Relaxed structures: Rb4BeP2

In Rb4BeP2, every Be atom was replaced by Mg or Cd. Each began in the structure of Rb4BeP2, and the atoms and the lattice relaxed within its symmetry.

Rb4BeP2 (R-3m), relaxed in PBEsol (Quantum ESPRESSO):
{"group": "R-3m", "cell": {"a": 5.742, "c": 25.668}, "sites": [["Be", "3a", 0, 0, 0], ["P", "6c", 0, 0, 0.0777], ["Rb", "6c", 0, 0, 0.2087], ["Rb", "6c", 0, 0, 0.3738]]}

Rb4MgP2 (R-3m), relaxed in PBEsol (Quantum ESPRESSO):
{"group": "R-3m", "cell": {"a": 5.911, "c": 27.523}, "sites": [["Mg", "3a", 0, 0, 0], ["P", "6c", 0, 0, 0.0867], ["Rb", "6c", 0, 0, 0.2087], ["Rb", "6c", 0, 0, 0.3944]]}
